Relaxed structures: Fm-3m Ir2P(111) on Fm-3m Au(111)

4 cells of Ir2P(111) on 7 of Au(111), with [01-1] along [2-31]; the film is strained by −1.7% and −1.7% in the plane and +2.6% along its normal. The learned potential PET-MAD placed the film on the substrate, for up to three pairs of terminations. DFT then relaxed up to 6 Å on each side of the interface, with the rest of the substrate held and the rest of the film rigid, and the same atoms of each slab alone.

The interface (35 Au, 32 Ir and 16 P atoms), relaxed in r2SCAN+rVV10:
83
Lattice="-1.4537 7.5535 0 -5.8147 -5.0357 0 0 0 38.4" pbc="T T F"
Au -5.813 -3.36 7.586
Au -4.359 -0.842 7.586
Au -1.452 -0.842 7.586
Au -5.813 1.676 7.586
Au -2.906 1.676 7.586
Au -4.359 4.194 7.586
Au -1.452 4.194 7.586
Au -4.361 -2.522 10.014
Au -5.814 -0.004 10.014
Au -2.907 -0.004 10.014
Au -4.361 2.514 10.014
Au -1.454 2.514 10.014
Au -2.907 5.032 10.014
Au -1.453 7.55 10.014
Au -5.815 -1.679 12.385
Au -2.907 -1.679 12.385
Au -4.361 0.839 12.385
Au -1.454 0.839 12.385
Au -5.815 3.357 12.385
Au -2.907 3.357 12.385
Au -1.454 5.875 12.385
Au -4.346 4.211 14.643
Au -5.823 -3.385 14.728
Au -1.447 -0.812 14.749
Au -2.841 1.673 14.717
Au -4.338 -0.781 14.844
Au -5.838 1.642 14.782
Au -1.391 4.187 14.83
Au -4.21 2.556 16.925
Au -4.425 -2.671 16.979
Au -3.019 5.116 17.011
Au -2.865 0.037 17.284
Au -7.132 2.367 17.256
Au -1.407 2.633 17.26
Au -5.677 -0.034 17.462
Ir -4.134 -1.588 19.382
Ir -1.268 0.861 19.376
Ir -4.944 2.081 19.401
Ir -1.933 4.616 19.384
P -4.888 -3.744 20.23
P -2.71 2.55 20.244
P -1.97 -1.235 20.261
P -5.609 0.018 20.318
Ir -4.164 4.219 21.003
Ir -6.32 -2.091 21.062
Ir -3.424 0.47 21.085
Ir -7.086 1.705 21.077
Ir -4.867 -3.751 22.674
Ir -1.989 -1.246 22.676
Ir -5.614 0.026 22.689
Ir -2.703 2.568 22.674
P -6.336 -2.075 23.531
P -3.428 0.45 23.531
P -7.066 1.71 23.531
P -4.158 4.223 23.53
Ir -4.159 -1.649 24.334
Ir -1.251 0.868 24.32
Ir -4.88 2.125 24.331
Ir -1.974 4.65 24.334
Ir -6.338 -2.071 25.97
Ir -3.43 0.447 25.97
Ir -7.065 1.706 25.97
Ir -4.157 4.223 25.97
P -4.158 -1.65 26.79
P -1.25 0.868 26.79
P -4.885 2.127 26.79
P -1.977 4.644 26.79
Ir -4.882 -3.749 27.631
Ir -1.975 -1.231 27.631
Ir -5.609 0.028 27.631
Ir -2.702 2.546 27.631
Ir -4.154 -1.65 29.202
Ir -1.246 0.868 29.202
Ir -4.88 2.126 29.202
Ir -1.973 4.644 29.202
P -4.88 -3.749 30.126
P -1.973 -1.231 30.126
P -5.607 0.028 30.126
P -2.7 2.546 30.126
Ir -6.333 -2.07 30.826
Ir -3.426 0.448 30.826
Ir -7.06 1.707 30.826
Ir -4.153 4.224 30.826

The strained slab of Fm-3m Ir2P(111) alone (32 Ir and 16 P atoms), relaxed in r2SCAN+rVV10:
48
Lattice="-1.4537 7.5535 0 -5.8147 -5.0357 0 0 0 25.6" pbc="T T F"
Ir -4.15 -1.651 7.138
Ir -1.243 0.866 7.138
Ir -4.877 2.125 7.138
Ir -1.97 4.643 7.138
P -4.876 -3.747 7.89
P -1.969 -1.229 7.89
P -5.603 0.03 7.89
P -2.696 2.547 7.89
Ir -6.33 -2.07 8.713
Ir -3.423 0.448 8.713
Ir -7.057 1.707 8.713
Ir -4.15 4.225 8.713
Ir -4.876 -3.747 10.314
Ir -1.969 -1.229 10.314
Ir -5.603 0.03 10.314
Ir -2.696 2.548 10.314
P -6.33 -2.069 11.173
P -3.423 0.449 11.173
P -7.057 1.708 11.173
P -4.15 4.226 11.173
Ir -4.149 -1.647 11.97
Ir -1.242 0.871 11.97
Ir -4.876 2.129 11.97
Ir -1.969 4.647 11.97
Ir -6.331 -2.068 13.611
Ir -3.423 0.45 13.611
Ir -7.057 1.709 13.611
Ir -4.15 4.227 13.611
P -4.151 -1.647 14.43
P -1.243 0.871 14.43
P -4.877 2.13 14.43
P -1.97 4.648 14.43
Ir -4.875 -3.745 15.272
Ir -1.968 -1.228 15.272
Ir -5.602 0.031 15.272
Ir -2.694 2.549 15.272
Ir -4.146 -1.647 16.843
Ir -1.239 0.871 16.843
Ir -4.873 2.13 16.843
Ir -1.966 4.648 16.843
P -4.873 -3.746 17.767
P -1.966 -1.228 17.767
P -5.6 0.031 17.767
P -2.693 2.549 17.767
Ir -6.326 -2.067 18.467
Ir -3.419 0.451 18.467
Ir -7.053 1.71 18.467
Ir -4.146 4.228 18.467
